Relaxed structures: amorphous Si94Zn6 oxide

A learned potential made each cell by melting and quenching, and DFT then relaxed it at 0 K.

A cell of the glass, with its volume free (O66Si32Zn2), relaxed in r2SCAN+rVV10:
100
Lattice="11.6346 0 0 0 11.6346 0 0 0 11.6346" pbc="T T T"
Si 9.059 6.602 0.055
O 3.915 9.601 0.128
Si 5.284 3.767 0.202
O 8.455 2.438 0.325
O 0.378 0.617 0.413
Si 3.959 8.102 0.699
O 3.826 4.069 0.795
O 2.522 7.42 0.819
O 8.147 9.527 0.76
O 5.771 11.323 0.847
Si 2.219 3.932 1.03
O 1.241 9.964 1.286
O 6.186 3.228 1.408
O 9.144 7.029 1.603
O 1.75 2.529 1.694
Si 7.61 2.524 1.714
Si 0.585 1.398 1.849
Zn 9.553 8.993 1.868
O 1.79 5.173 1.954
Si 1.768 6.792 2.135
O 4.761 8.133 2.099
O 10.815 2.071 2.291
O 0.291 7.359 2.253
Si 5.895 0.142 2.404
O 7.173 1.124 2.393
Zn 10.576 6.142 2.569
O 8.538 3.353 2.724
O 10.602 10.172 2.726
Si 0.55 10.323 2.753
O 4.326 0.492 2.883
O 0.986 0.272 2.952
Si 10.085 3.164 3.237
O 10.873 4.531 3.26
O 2.713 7.178 3.421
Si 4.073 8.035 3.558
O 6.045 10.808 3.754
O 1.195 9.464 3.972
O 3.806 9.55 4.074
Si 4.427 11.041 4.146
O 5.113 7.233 4.485
O 9.957 2.681 4.789
O 3.796 0.06 5.498
O 8.996 5.151 5.557
Si 1.141 9.493 5.574
Si 9.683 3.707 5.987
O 7.226 7.13 6.022
Si 5.617 7.156 5.996
O 1.228 11.051 5.994
O 11.392 8.818 6.078
Si 2.477 0.329 6.434
O 2.343 8.729 6.385
O 1.982 1.87 6.47
Si 8.402 6.215 6.64
O 5.111 5.789 6.747
O 11.041 4.088 6.772
O 4.929 8.402 6.812
O 8.622 2.976 6.985
O 9.526 7.249 7.144
O 0.422 6.537 7.16
Si 11.035 7.789 7.262
O 1.939 4.326 7.365
Si 3.446 8.415 7.52
Si 0.468 4.991 7.587
Si 2.201 2.773 7.798
O 7.903 5.314 7.907
O 2.781 0.024 7.991
O 6.25 3.208 8.185
Si 7.788 3.705 8.155
O 3.27 6.937 8.183
O 3.721 2.438 8.27
Si 4.589 6.013 8.269
O 11.179 8.563 8.685
O 3.409 9.366 8.81
Si 4.884 3.209 9.045
O 1.173 2.5 9.055
O 4.266 4.712 9.137
O 5.857 6.696 9.077
O 0.09 4.881 9.17
Si 3.062 10.854 9.339
O 8.448 3.368 9.567
O 8.827 9.295 9.79
Si 0.483 3.584 10.076
Si 10.376 8.814 10.052
O 4.375 11.461 10.11
O 1.807 10.84 10.346
O 6.27 9.664 10.501
O 5.155 2.74 10.575
Si 6.075 6.52 10.656
O 10.761 3.056 10.79
O 10.182 7.38 10.83
Si 9.208 3.46 10.964
O 7.562 7.283 11.038
Si 7.712 9.14 10.952
O 11.113 9.902 10.978
O 1.535 4.029 11.199
O 6.157 5.036 11.248
Si 5.106 10.559 11.239
O 4.865 7.249 11.339
O 9.1 5.019 11.489
Si 0.758 10.737 11.569
